Relaxed point defects in TlInS2 (C2/c)

Each is one defect in a periodic cell, named by the atoms that it adds and removes. Nearby atoms may have rearranged, and its site needn't be the most stable one. Unless it was free, the lattice is the bulk crystal's, which may come from another functional.

Tl in place of one S atom (In16S31Tl17, charge -1), relaxed in r2SCAN:
64
Lattice="0 -11.017 0 -11.0446 0 0.0167 2.6997 0 -15.0661" pbc="T T T"
S 1.617 -8.384 -14.317
S -1.414 -0.163 -14.339
S -3.697 -3.315 -14.212
S -6.024 -6.47 -14.034
Tl -8.465 -4.351 -13.775
Tl -0.57 -6.309 -13.256
Tl -5.887 -0.949 -13.292
Tl -3.525 -8.946 -13.248
In 0.579 -10.294 -12.883
In -2.212 -1.912 -12.814
In -7.678 -7.784 -12.664
In -4.764 -4.879 -12.612
Tl 1.983 -1.68 -12.068
S -0.555 -3.212 -11.474
S -6.476 -9.391 -11.294
S -3.216 -6.195 -11.258
S -0.857 -8.868 -11.219
S -8.906 -6.123 -11.192
S -6.218 -3.502 -11.174
S -3.532 -0.508 -11.212
In -1.937 -4.591 -9.87
In -8.216 -10.804 -9.829
In 0.674 -7.566 -9.808
In -4.834 -2.03 -9.741
Tl -0.843 -0.665 -9.37
Tl -3.268 -8.63 -9.338
Tl -6.641 -6.912 -9.215
Tl -8.66 -3.371 -9.166
S -0.685 -6.088 -8.363
S -8.873 -8.807 -8.263
S -3.122 -3.102 -8.314
S -6.434 -0.922 -8.25
S -1.904 -10.073 -6.679
S 0.543 -2.197 -6.718
S -4.926 -7.69 -6.616
S -7.502 -4.724 -6.63
Tl -7.371 -10.154 -5.767
Tl 0.55 -7.724 -5.788
Tl -1.921 -4.64 -5.754
Tl -5.088 -2.279 -5.823
In -9.024 -3.431 -5.174
In -0.683 -0.651 -5.249
In -3.438 -8.929 -5.113
In -6.219 -6.215 -5.149
S -2.222 -1.987 -3.85
S -10.362 -10.215 -3.776
S -4.833 -10.446 -3.712
S -7.719 -7.544 -3.707
S -1.968 -7.543 -3.671
S 0.657 -4.917 -3.734
S -4.917 -4.731 -3.68
S -7.529 -2.07 -3.726
In -0.738 -3.34 -2.412
In -6.217 -8.928 -2.295
In -3.48 -6.167 -2.284
In -9.008 -0.671 -2.325
Tl -7.683 -4.73 -1.78
Tl -2.232 -10.128 -1.695
Tl -10.219 -7.736 -1.677
Tl -4.707 -2.102 -1.748
S -2.344 -4.469 -0.9
S -7.819 -10.121 -0.834
S -4.71 -7.693 -0.791
S -10.369 -2.076 -0.826

Tl in place of one S atom (In16S31Tl17, charge -3), relaxed in r2SCAN:
64
Lattice="0 -11.017 0 -11.0446 0 0.0167 2.6997 0 -15.0661" pbc="T T T"
S 2.006 -8.925 -14.277
S -5.861 -6.464 -14.311
S -3.623 -3.247 -14.301
S -0.656 -0.804 -14.226
Tl 1.793 -3.109 -13.412
Tl -3.478 -8.692 -13.244
Tl -0.286 -6.477 -13.228
Tl -6.162 -0.651 -13.229
In 0.656 -10.294 -12.76
In -4.848 -4.793 -12.809
In -2.194 -2.03 -12.705
In -7.673 -7.369 -12.629
S -6.119 -9.103 -11.383
S -3.463 -6.232 -11.353
S -6.245 -3.322 -11.388
S -0.921 -9.143 -11.272
S 2.012 -0.758 -11.278
S -3.526 -0.473 -11.313
Tl -9.029 -5.326 -11.177
S -0.722 -3.378 -11.248
In 0.6 -7.446 -9.957
In -7.631 -10.284 -9.854
In -4.783 -2.03 -9.877
In -2.132 -4.825 -9.807
Tl -3.64 -8.606 -9.373
Tl -0.801 -0.629 -9.399
Tl -6.72 -6.526 -9.289
Tl -8.679 -3.019 -9.127
S -6.259 -0.729 -8.37
S -9.007 -8.948 -8.326
S -1.207 -6.535 -8.285
S -3.394 -3.31 -8.317
S -1.973 -10.199 -6.638
S -5.037 -7.783 -6.612
S -7.496 -4.718 -6.633
S 0.436 -2.303 -6.639
Tl -7.434 -10.102 -5.855
Tl 0.43 -7.849 -5.871
Tl -1.924 -4.755 -5.802
Tl -4.991 -2.225 -5.744
In -6.236 -6.221 -5.153
In -0.758 -0.733 -5.172
In -3.492 -8.972 -5.119
In -9.03 -3.48 -5.146
S 0.649 -10.276 -3.769
S -7.488 -2.048 -3.841
S -4.835 -10.568 -3.749
S -7.734 -7.582 -3.736
S -1.947 -7.577 -3.75
S -10.36 -5.032 -3.736
S -4.833 -4.762 -3.743
S -2.205 -2.082 -3.692
In -6.18 -8.978 -2.384
In -8.955 -0.718 -2.368
In -3.445 -6.227 -2.313
In -0.664 -3.486 -2.35
Tl -4.691 -2.184 -1.753
Tl -2.199 -10.121 -1.671
Tl -10.138 -7.807 -1.654
Tl -7.74 -4.73 -1.692
S -7.747 -10.176 -0.905
S -4.642 -7.8 -0.864
S -10.136 -2.28 -0.882
S -2.199 -4.7 -0.845

Tl in place of one S atom (In16S31Tl17, charge +2, atomic moments summing to 0.6 μB), relaxed in r2SCAN:
64
Lattice="0 -11.017 0 -11.0446 0 0.0167 2.6997 0 -15.0661" pbc="T T T"
S 1.751 -8.935 -14.343
S -0.883 -0.479 -14.205
S -6.266 -6.303 -14.091
S -3.502 -3.419 -14.102
Tl 2.431 -4.034 -13.604
Tl -5.723 -1.12 -13.477
Tl -1 -5.706 -13.395
In -0.594 -9.07 -13.336
Tl -3.947 -8.696 -13.311
Tl 1.792 -0.579 -12.917
In -7.851 -7.698 -12.742
In -4.904 -4.833 -12.62
In -2.131 -1.919 -12.644
S -6.472 -9.422 -11.604
S 1.877 -6.14 -11.413
S -3.447 -6.305 -11.261
S -0.567 -3.333 -11.32
S -6.417 -3.444 -11.244
S -3.554 -0.49 -11.201
S -0.158 -9.669 -10.853
In -2.054 -4.764 -9.895
In 0.796 -7.675 -9.812
In -4.912 -2.054 -9.839
In -7.227 -9.912 -9.379
Tl -2.892 -8.752 -9.269
Tl -6.111 -6.031 -9.146
Tl -9.176 -3.83 -9.081
Tl -1.103 -1.088 -9.048
S -0.666 -6.211 -8.448
S -3.485 -3.446 -8.372
S -6.505 -0.91 -8.326
S -8.522 -8.344 -8.122
S -1.889 -10.163 -6.664
S -4.907 -7.773 -6.744
S -7.391 -4.636 -6.596
S 0.673 -2.23 -6.648
Tl 0.491 -7.705 -5.662
Tl -1.927 -4.741 -5.708
Tl -5.063 -2.295 -5.678
Tl -7.517 -10.293 -5.568
In -3.471 -9 -5.162
In -6.178 -6.304 -5.231
In -0.658 -0.727 -5.229
In -8.944 -3.473 -5.052
S -2.206 -2.121 -3.889
S -10.331 -10.266 -3.781
S -7.675 -7.616 -3.763
S -4.822 -4.823 -3.772
S -4.831 -10.508 -3.73
S -1.973 -7.659 -3.695
S -10.311 -4.969 -3.619
S -7.499 -2.143 -3.54
In -0.712 -3.405 -2.374
In -6.179 -8.99 -2.312
In -3.443 -6.265 -2.307
In -9.015 -0.688 -2.253
Tl -2.005 -10.461 -1.889
Tl -7.448 -4.982 -1.779
Tl -10.246 -7.721 -1.744
Tl -4.666 -2.192 -1.724
S -2.228 -4.66 -0.867
S -7.759 -10.154 -0.807
S -4.844 -7.597 -0.769
S -10.617 -1.869 -0.79

Tl in place of one S atom (In16S31Tl17, charge -2, atomic moments summing to 0.4 μB), relaxed in r2SCAN:
64
Lattice="0 -11.017 0 -11.0446 0 0.0167 2.6997 0 -15.0661" pbc="T T T"
S 1.957 -8.858 -14.256
S -5.835 -6.494 -14.299
S -3.644 -3.227 -14.293
S -0.663 -0.781 -14.218
Tl 1.764 -2.968 -13.508
Tl -3.55 -8.739 -13.253
Tl -0.323 -6.536 -13.301
Tl -6.162 -0.685 -13.201
In 0.656 -10.283 -12.755
In -4.822 -4.817 -12.809
In -2.193 -2.027 -12.715
In -7.655 -7.357 -12.626
S -6.116 -9.084 -11.357
S -3.406 -6.243 -11.368
Tl 1.966 -5.21 -11.276
S -6.248 -3.41 -11.346
S -9.012 -0.748 -11.28
S -3.54 -0.488 -11.308
S -0.861 -9.091 -11.242
S -0.714 -3.366 -11.249
In 0.666 -7.409 -9.914
In -4.805 -2.059 -9.867
In -7.613 -10.298 -9.843
In -2.114 -4.823 -9.802
Tl -3.504 -8.674 -9.383
Tl -0.811 -0.635 -9.422
Tl -6.786 -6.562 -9.252
Tl -8.718 -2.935 -9.064
S -6.289 -0.773 -8.359
S -8.978 -8.95 -8.315
S -1.155 -6.514 -8.285
S -3.377 -3.303 -8.322
S -1.971 -10.21 -6.663
S -5.044 -7.772 -6.658
S -7.507 -4.721 -6.647
S 0.459 -2.295 -6.632
Tl 0.416 -7.86 -5.865
Tl -7.465 -10.139 -5.808
Tl -1.936 -4.756 -5.795
Tl -4.988 -2.24 -5.752
In -3.498 -8.985 -5.171
In -6.239 -6.227 -5.172
In -0.755 -0.729 -5.179
In -9.027 -3.492 -5.137
S 0.645 -10.283 -3.758
S -1.993 -7.577 -3.781
S -7.496 -2.055 -3.826
S -4.833 -10.523 -3.741
S -7.701 -7.585 -3.716
S -10.366 -5.046 -3.739
S -4.852 -4.764 -3.749
S -2.201 -2.081 -3.703
In -0.667 -3.493 -2.364
In -8.96 -0.719 -2.356
In -6.187 -8.987 -2.332
In -3.459 -6.222 -2.323
Tl -2.177 -10.134 -1.708
Tl -7.735 -4.739 -1.708
Tl -4.689 -2.209 -1.744
Tl -10.116 -7.808 -1.643
S -7.764 -10.186 -0.869
S -2.22 -4.685 -0.855
S -10.135 -2.299 -0.885
S -4.641 -7.781 -0.835

Tl in place of one In atom (In15S32Tl17, charge -2), relaxed in r2SCAN:
64
Lattice="0 -11.017 0 -11.0446 0 0.0167 2.6997 0 -15.0661" pbc="T T T"
S -3.555 -3.387 -14.283
S 1.795 -8.705 -14.242
S -6.201 -6.334 -14.184
S -1.196 -0.316 -14.232
Tl 2.203 -3.742 -13.428
Tl -3.837 -9.004 -13.202
Tl -0.509 -6.514 -13.218
Tl -6.289 -0.713 -13.155
In 0.655 -10.423 -12.85
In -4.8 -4.879 -12.776
In -2.183 -2.029 -12.756
In -7.644 -7.657 -12.636
S 2.109 -1.174 -12.067
S -3.34 -6.341 -11.429
S -0.615 -3.433 -11.43
S -6.223 -3.452 -11.346
S -6.301 -9.105 -11.236
S -9.004 -6.065 -11.244
S -3.443 -0.571 -11.157
S -0.496 -9.129 -11.014
In -2.056 -4.81 -9.969
In -4.841 -2.091 -9.786
Tl -8.379 -10.526 -9.608
In 0.826 -7.512 -9.644
Tl -3.228 -8.68 -9.358
Tl -8.678 -3.112 -9.431
Tl -6.437 -6.519 -9.296
Tl -0.949 -0.956 -9.331
S -0.985 -6.375 -8.396
S -3.242 -3.354 -8.384
S -6.424 -1.089 -8.257
S -8.573 -8.004 -7.895
S -2.037 -10.239 -6.693
S -4.928 -7.689 -6.662
S -7.353 -4.512 -6.653
S 0.559 -2.191 -6.695
Tl -7.315 -10.069 -5.967
Tl -5.064 -2.25 -5.88
Tl -1.945 -4.693 -5.754
Tl 0.569 -7.648 -5.714
In -6.247 -6.177 -5.234
In -8.962 -3.382 -5.17
In -0.719 -0.694 -5.225
In -3.46 -8.941 -5.148
S 0.622 -10.238 -3.777
S -7.729 -7.541 -3.806
S -10.334 -4.927 -3.767
S -2.179 -2.054 -3.767
S -4.838 -10.447 -3.722
S -2.02 -7.56 -3.682
S -4.918 -4.754 -3.71
S -7.491 -2.028 -3.704
In -6.24 -8.914 -2.36
In -0.679 -3.428 -2.362
In -3.54 -6.203 -2.288
In -9.019 -0.665 -2.333
Tl -2.3 -10.113 -1.752
Tl -7.745 -4.633 -1.779
Tl -10.159 -7.771 -1.699
Tl -4.606 -2.235 -1.743
S -7.879 -10.033 -0.897
S -2.29 -4.599 -0.891
S -4.774 -7.707 -0.794
S -10.214 -2.21 -0.832

Tl in place of one In atom (In15S32Tl17, charge -1, atomic moments summing to 0.7 μB), relaxed in r2SCAN:
64
Lattice="0 -11.017 0 -11.0446 0 0.0167 2.6997 0 -15.0661" pbc="T T T"
S -6.262 -6.21 -14.258
S -3.649 -3.263 -14.272
S 1.855 -8.761 -14.245
S -1.093 -0.375 -14.22
Tl -3.542 -9.033 -13.266
Tl -0.533 -6.476 -13.266
Tl 2.127 -3.654 -13.263
Tl -6.243 -0.748 -13.209
In 0.658 -10.378 -12.799
In -4.826 -4.84 -12.8
In -7.613 -7.599 -12.715
In -2.219 -1.989 -12.734
S 2.1 -1.015 -11.747
S -3.345 -6.279 -11.451
S -6.043 -8.918 -11.383
S -0.618 -3.35 -11.416
S -6.298 -3.533 -11.297
S -8.998 -6.099 -11.246
S -3.549 -0.552 -11.177
S -0.673 -9.075 -11.132
In -2.064 -4.756 -9.981
Tl -7.801 -10.334 -9.832
In -4.91 -2.115 -9.798
In 0.727 -7.573 -9.737
Tl -3.291 -8.625 -9.328
Tl -6.459 -6.411 -9.298
Tl -8.821 -3.147 -9.318
Tl -1.014 -0.87 -9.301
S -0.915 -6.28 -8.429
S -3.308 -3.343 -8.396
S -6.502 -1.092 -8.259
S -8.778 -8.476 -8.062
S -1.988 -10.199 -6.675
S -4.99 -7.737 -6.671
S -7.477 -4.671 -6.661
S 0.507 -2.237 -6.694
Tl -7.376 -10.215 -5.778
Tl -1.887 -4.671 -5.759
Tl -5.044 -2.323 -5.809
Tl 0.574 -7.704 -5.726
In -3.477 -8.944 -5.16
In -6.257 -6.229 -5.199
In -9.001 -3.426 -5.173
In -0.719 -0.702 -5.209
S 0.64 -10.256 -3.76
S -7.716 -7.606 -3.761
S -2.177 -2.072 -3.757
S -7.511 -2.015 -3.778
S -4.818 -10.479 -3.728
S -2.01 -7.528 -3.747
S -10.35 -4.949 -3.733
S -4.943 -4.755 -3.714
In -6.2 -8.957 -2.324
In -3.509 -6.185 -2.313
In -0.678 -3.434 -2.325
In -9.002 -0.689 -2.311
Tl -2.266 -10.102 -1.762
Tl -7.761 -4.618 -1.766
Tl -10.165 -7.755 -1.731
Tl -4.598 -2.227 -1.698
S -7.802 -10.118 -0.857
S -2.284 -4.612 -0.861
S -4.699 -7.725 -0.814
S -10.191 -2.231 -0.812

In in place of one S atom (In17S31Tl16, charge +1), loosely relaxed in r2SCAN:
64
Lattice="0 -11.017 0 -11.0446 0 0.0167 2.6997 0 -15.0661" pbc="T T T"
S 1.955 -8.806 -14.167
S -3.711 -3.195 -14.216
S -0.569 -0.88 -14.246
S -6.03 -6.432 -14.132
Tl -0.337 -6.379 -13.352
Tl 1.896 -3.247 -13.405
Tl -5.927 -0.837 -13.374
Tl -3.653 -8.649 -13.326
In 0.618 -10.336 -12.791
In -4.893 -4.753 -12.738
In -2.095 -2.071 -12.727
In -7.543 -7.645 -12.614
S -0.725 -8.839 -11.328
S -3.567 -6.256 -11.27
S -0.64 -3.508 -11.317
S 1.705 -0.964 -11.269
S -3.4 -0.5 -11.283
S -6.212 -9.162 -11.161
S -8.823 -6.046 -11.2
S -6.351 -3.359 -11.247
In -7.866 -10.608 -9.985
In 0.82 -7.543 -9.853
In -2.114 -4.839 -9.878
In -4.79 -1.981 -9.881
Tl -2.878 -8.753 -9.32
Tl -6.085 -5.719 -9.331
Tl -9.075 -3.524 -9.231
Tl -0.913 -0.937 -9.227
S -0.748 -6.288 -8.409
S -3.425 -3.373 -8.373
S -6.326 -0.693 -8.376
S -8.9 -9.028 -8.345
In -6.003 -8.808 -8.142
S 0.533 -2.164 -6.651
S -2.132 -9.954 -6.571
S -7.307 -4.793 -6.568
Tl 0.398 -7.727 -5.677
Tl -1.801 -4.53 -5.719
Tl -5.051 -2.332 -5.692
Tl -7.717 -10.384 -5.469
In -3.761 -8.532 -5.169
In -5.886 -6.446 -5.19
In -8.939 -3.489 -5.183
In -0.82 -0.588 -5.227
S -4.864 -10.376 -3.806
S 0.631 -10.236 -3.754
S -7.675 -7.564 -3.789
S -10.367 -4.94 -3.758
S -2.208 -2.042 -3.788
S -1.996 -7.503 -3.666
S -7.54 -2.031 -3.732
S -4.935 -4.704 -3.631
In -0.682 -3.399 -2.359
In -6.224 -8.937 -2.316
In -9.042 -0.686 -2.271
In -3.467 -6.122 -2.25
Tl -2.34 -10.046 -1.851
Tl -7.626 -4.811 -1.846
Tl -4.667 -2.164 -1.783
Tl -10.149 -7.726 -1.721
S -7.823 -10.113 -0.832
S -4.706 -7.701 -0.787
S -2.254 -4.534 -0.822
S -10.239 -2.211 -0.791

In in place of one S atom (In17S31Tl16, charge +3), relaxed in r2SCAN:
64
Lattice="0 -11.017 0 -11.0446 0 0.0167 2.6997 0 -15.0661" pbc="T T T"
S 1.98 -8.841 -14.155
S -3.727 -3.055 -14.246
S -6.099 -6.321 -14.146
S -0.303 -0.968 -14.113
Tl -5.714 -0.849 -13.67
Tl -3.82 -8.49 -13.473
Tl 1.721 -3.405 -13.495
Tl -0.351 -6.649 -13.389
In -4.97 -4.598 -12.787
In -2.061 -2.01 -12.726
In 1.012 -10.533 -12.647
In -7.585 -7.565 -12.623
S -0.656 -3.53 -11.391
S -3.703 -6.151 -11.309
S -8.952 -6.029 -11.294
S -6.434 -3.115 -11.3
S -3.346 -0.418 -11.296
S -6.257 -9.15 -11.154
In -7.751 -0.387 -11.013
S -0.304 -9.374 -10.899
In -2.152 -4.823 -9.934
In -4.725 -1.902 -9.914
In 0.956 -7.583 -9.767
Tl -2.83 -8.649 -9.47
Tl -6.137 -5.518 -9.341
Tl -0.96 -1.011 -9.176
Tl 1.514 -3.864 -9.006
S -6.579 -0.626 -8.682
In -6.516 -9.111 -8.633
S -0.737 -6.253 -8.485
S -3.526 -3.404 -8.405
S -8.662 -8.302 -7.885
S -5.013 -7.785 -7.018
S -2.173 -10.41 -6.802
S -7.516 -4.529 -6.693
S 0.767 -1.933 -6.632
Tl -5.165 -2.294 -5.754
Tl -2.142 -4.863 -5.722
Tl -8.085 -10.654 -5.622
Tl 0.371 -7.698 -5.63
In -6.442 -6.336 -5.422
In -3.651 -9.135 -5.318
In -0.875 -0.765 -5.21
In -9.065 -3.44 -5.094
S -7.827 -7.699 -3.955
S -4.998 -4.893 -3.978
S -4.993 -10.585 -3.864
S -2.234 -7.654 -3.934
S 0.613 -5.025 -3.812
S -2.279 -2.247 -3.841
S 0.435 -10.299 -3.706
S -7.586 -2.124 -3.589
In -6.315 -9.01 -2.49
In -3.644 -6.269 -2.44
In -0.756 -3.543 -2.357
In -9.182 -0.745 -2.286
Tl -2.445 -10.122 -1.77
Tl -7.783 -4.783 -1.841
Tl -4.647 -2.349 -1.837
Tl -10.231 -7.788 -1.711
S -7.972 -10.047 -0.954
S -4.831 -7.802 -0.933
S -2.363 -4.783 -0.932
S -10.301 -2.339 -0.786

In in place of one S atom (In17S31Tl16, charge -1), loosely relaxed in r2SCAN:
64
Lattice="0 -11.017 0 -11.0446 0 0.0167 2.6997 0 -15.0661" pbc="T T T"
S 1.626 -8.485 -14.301
S -1.404 -0.123 -14.349
S -3.63 -3.41 -14.196
S -5.973 -6.477 -14.021
Tl -8.444 -4.187 -13.647
Tl -3.549 -8.975 -13.333
Tl -0.546 -6.339 -13.258
Tl -6.026 -1.011 -13.237
In -2.186 -1.914 -12.87
In 0.532 -10.308 -12.826
In -7.655 -7.779 -12.706
In -4.716 -4.92 -12.549
In 1.926 -1.584 -11.909
S -0.494 -3.159 -11.504
S -6.507 -9.431 -11.331
S -3.55 -0.577 -11.268
S -0.914 -8.88 -11.166
S -8.933 -6.176 -11.237
S -3.165 -6.222 -11.182
S -6.217 -3.587 -11.102
In -1.88 -4.574 -9.875
In 0.64 -7.583 -9.796
In -8.153 -10.86 -9.729
In -4.837 -2.07 -9.739
Tl -3.681 -9.022 -9.473
Tl -0.853 -0.606 -9.337
Tl -6.674 -6.904 -9.217
Tl -8.953 -3.686 -9.226
S -0.351 -5.803 -8.382
S -8.886 -8.809 -8.253
S -3.061 -3.064 -8.326
S -6.167 -0.633 -8.257
S -1.907 -10.012 -6.687
S -7.439 -4.611 -6.652
S 0.599 -2.094 -6.737
S -4.905 -7.606 -6.629
Tl 0.518 -7.719 -5.771
Tl -1.934 -4.649 -5.773
Tl -5.094 -2.247 -5.842
Tl -7.393 -10.124 -5.739
In -0.703 -0.614 -5.262
In -6.229 -6.159 -5.157
In -9.012 -3.373 -5.191
In -3.455 -8.884 -5.122
S -2.217 -1.997 -3.88
S 0.655 -10.186 -3.779
S 0.663 -4.889 -3.789
S -4.844 -10.415 -3.73
S -7.731 -7.51 -3.731
S -1.98 -7.524 -3.655
S -4.928 -4.698 -3.663
S -7.518 -2.025 -3.729
In -0.731 -3.343 -2.425
In -6.222 -8.893 -2.311
In -3.485 -6.137 -2.273
In -9.006 -0.636 -2.332
Tl -7.728 -4.682 -1.752
Tl -4.695 -2.111 -1.773
Tl -2.229 -10.128 -1.711
Tl -10.211 -7.716 -1.665
S -2.311 -4.466 -0.89
S -10.334 -2.091 -0.856
S -7.828 -10.076 -0.844
S -4.736 -7.658 -0.79

In in place of one S atom (In17S31Tl16, charge -3), relaxed in r2SCAN:
64
Lattice="0 -11.017 0 -11.0446 0 0.0167 2.6997 0 -15.0661" pbc="T T T"
S 2 -8.913 -14.281
S -5.866 -6.462 -14.299
S -3.64 -3.232 -14.293
S -0.681 -0.774 -14.228
Tl -3.474 -8.7 -13.25
Tl 1.84 -3.165 -13.341
Tl -0.305 -6.443 -13.238
Tl -6.174 -0.676 -13.233
In 0.658 -10.293 -12.763
In -4.842 -4.792 -12.8
In -2.193 -2.02 -12.704
In -7.664 -7.384 -12.645
S -6.129 -9.107 -11.401
S -3.453 -6.235 -11.355
S -0.903 -9.136 -11.253
S -0.716 -3.391 -11.271
S -6.237 -3.348 -11.343
S 2.011 -0.757 -11.278
S -3.53 -0.462 -11.324
In 1.99 -5.439 -11.23
In -7.63 -10.289 -9.85
In 0.588 -7.45 -9.94
In -4.775 -2.013 -9.869
In -2.13 -4.82 -9.811
Tl -3.671 -8.609 -9.374
Tl -0.765 -0.636 -9.391
Tl -6.722 -6.473 -9.329
Tl -8.724 -3.111 -9.236
S -6.22 -0.685 -8.363
S -9.004 -8.932 -8.334
S -1.197 -6.526 -8.286
S -3.366 -3.286 -8.321
S -1.978 -10.196 -6.638
S -5.035 -7.783 -6.603
S -7.488 -4.71 -6.648
S 0.423 -2.295 -6.645
Tl -7.424 -10.099 -5.862
Tl 0.425 -7.863 -5.862
Tl -1.914 -4.732 -5.801
Tl -5.01 -2.237 -5.762
In -6.243 -6.217 -5.159
In -9.033 -3.473 -5.171
In -0.769 -0.737 -5.171
In -3.494 -8.974 -5.119
S -7.495 -2.045 -3.854
S -4.843 -10.562 -3.755
S 0.628 -10.279 -3.758
S -1.961 -7.572 -3.751
S -7.743 -7.58 -3.745
S -10.363 -5.022 -3.748
S -4.854 -4.755 -3.736
S -2.217 -2.081 -3.688
In -6.193 -8.976 -2.391
In -8.961 -0.72 -2.375
In -3.458 -6.221 -2.315
In -0.67 -3.485 -2.348
Tl -2.216 -10.118 -1.675
Tl -10.134 -7.809 -1.655
Tl -7.755 -4.704 -1.701
Tl -4.682 -2.19 -1.733
S -7.757 -10.172 -0.909
S -4.662 -7.797 -0.874
S -10.13 -2.287 -0.89
S -2.213 -4.695 -0.845

In in place of one S atom (In17S31Tl16, charge +2, atomic moments summing to 0.6 μB), relaxed in r2SCAN:
64
Lattice="0 -11.017 0 -11.0446 0 0.0167 2.6997 0 -15.0661" pbc="T T T"
S 1.793 -8.817 -14.22
S -6.06 -6.389 -14.189
S -3.694 -3.165 -14.223
S -0.343 -1.012 -14.11
Tl -5.728 -1.002 -13.686
Tl 1.744 -3.366 -13.459
Tl -3.849 -8.579 -13.439
Tl -0.407 -6.715 -13.348
In -4.989 -4.696 -12.756
In -7.644 -7.626 -12.749
In -2.075 -2.051 -12.692
In 0.92 -10.516 -12.64
S -6.349 -9.31 -11.461
S -3.686 -6.21 -11.275
S -8.923 -6.072 -11.326
S -0.627 -3.507 -11.337
S -6.468 -3.236 -11.329
S -3.392 -0.482 -11.279
S -0.5 -9.241 -11.042
In -7.901 -0.349 -10.95
In -2.145 -4.834 -9.93
In -4.819 -1.974 -9.934
In 0.934 -7.626 -9.826
Tl -2.948 -8.641 -9.372
Tl -6.185 -5.656 -9.281
Tl -1.031 -0.938 -9.198
Tl 1.597 -3.833 -9.02
In -6.263 -9.059 -8.832
S -6.64 -0.687 -8.757
S -0.655 -6.208 -8.498
S -3.507 -3.393 -8.421
S -8.638 -8.627 -8.117
S -2.145 -10.298 -6.753
S -4.882 -7.53 -6.75
S 0.797 -1.888 -6.662
S -7.486 -4.553 -6.643
Tl -7.978 -10.617 -5.74
Tl 0.502 -7.708 -5.744
Tl -2.211 -4.943 -5.74
Tl -5.141 -2.238 -5.732
In -3.582 -9.01 -5.222
In -6.354 -6.228 -5.228
In -0.855 -0.729 -5.228
In -9.067 -3.412 -5.111
S -4.981 -10.536 -3.874
S -7.828 -7.629 -3.866
S 0.585 -5 -3.853
S -2.282 -2.22 -3.888
S -2.103 -7.607 -3.799
S -4.973 -4.779 -3.754
S 0.467 -10.269 -3.737
S -7.588 -2.098 -3.602
In -6.319 -9.011 -2.46
In -0.774 -3.514 -2.388
In -3.586 -6.261 -2.335
In -9.164 -0.695 -2.299
Tl -2.422 -10.155 -1.77
Tl -10.286 -7.768 -1.766
Tl -7.836 -4.729 -1.817
Tl -4.615 -2.3 -1.785
S -7.948 -10.06 -0.921
S -4.79 -7.845 -0.9
S -2.315 -4.727 -0.869
S -10.362 -2.26 -0.823

In in place of one S atom (In17S31Tl16, charge -2, atomic moments summing to 0.4 μB), relaxed in r2SCAN:
64
Lattice="0 -11.017 0 -11.0446 0 0.0167 2.6997 0 -15.0661" pbc="T T T"
S -5.837 -6.495 -14.294
S -3.653 -3.219 -14.276
S 1.941 -8.821 -14.25
S -0.677 -0.758 -14.214
Tl 1.819 -3.02 -13.433
Tl -3.546 -8.743 -13.256
Tl -0.344 -6.497 -13.314
Tl -6.154 -0.703 -13.214
In 0.655 -10.272 -12.758
In -4.828 -4.815 -12.801
In -2.181 -2.026 -12.705
In -7.631 -7.37 -12.629
S -6.114 -9.094 -11.366
S -3.417 -6.242 -11.357
In 1.944 -5.326 -11.314
S -6.259 -3.424 -11.325
S -0.693 -3.395 -11.267
S 2.023 -0.743 -11.296
S -3.544 -0.485 -11.313
S -0.854 -9.079 -11.228
In 0.652 -7.408 -9.903
In -4.811 -2.05 -9.867
In -7.619 -10.297 -9.842
In -2.111 -4.822 -9.804
Tl -3.513 -8.69 -9.386
Tl -0.796 -0.64 -9.421
Tl -6.788 -6.521 -9.275
Tl -8.787 -3.018 -9.175
S -6.292 -0.764 -8.36
S -8.968 -8.919 -8.323
S -1.144 -6.506 -8.282
S -3.36 -3.287 -8.333
S -1.97 -10.208 -6.663
S -5.04 -7.766 -6.662
S -7.508 -4.715 -6.658
S 0.448 -2.29 -6.643
Tl 0.416 -7.867 -5.85
Tl -7.449 -10.136 -5.819
Tl -1.927 -4.736 -5.794
Tl -5.003 -2.252 -5.768
In -3.498 -8.982 -5.176
In -6.247 -6.224 -5.18
In -9.035 -3.484 -5.155
In -0.761 -0.735 -5.18
S 0.627 -10.282 -3.751
S -2.001 -7.572 -3.78
S 0.675 -5.037 -3.763
S -7.5 -2.052 -3.838
S -4.836 -10.518 -3.747
S -7.71 -7.588 -3.729
S -4.868 -4.762 -3.748
S -2.21 -2.082 -3.701
In -0.671 -3.487 -2.36
In -8.966 -0.723 -2.364
In -6.195 -8.983 -2.342
In -3.466 -6.215 -2.324
Tl -2.188 -10.132 -1.712
Tl -7.744 -4.714 -1.715
Tl -4.678 -2.216 -1.726
Tl -10.116 -7.806 -1.647
S -7.771 -10.183 -0.879
S -2.233 -4.673 -0.853
S -10.131 -2.301 -0.886
S -4.654 -7.776 -0.843
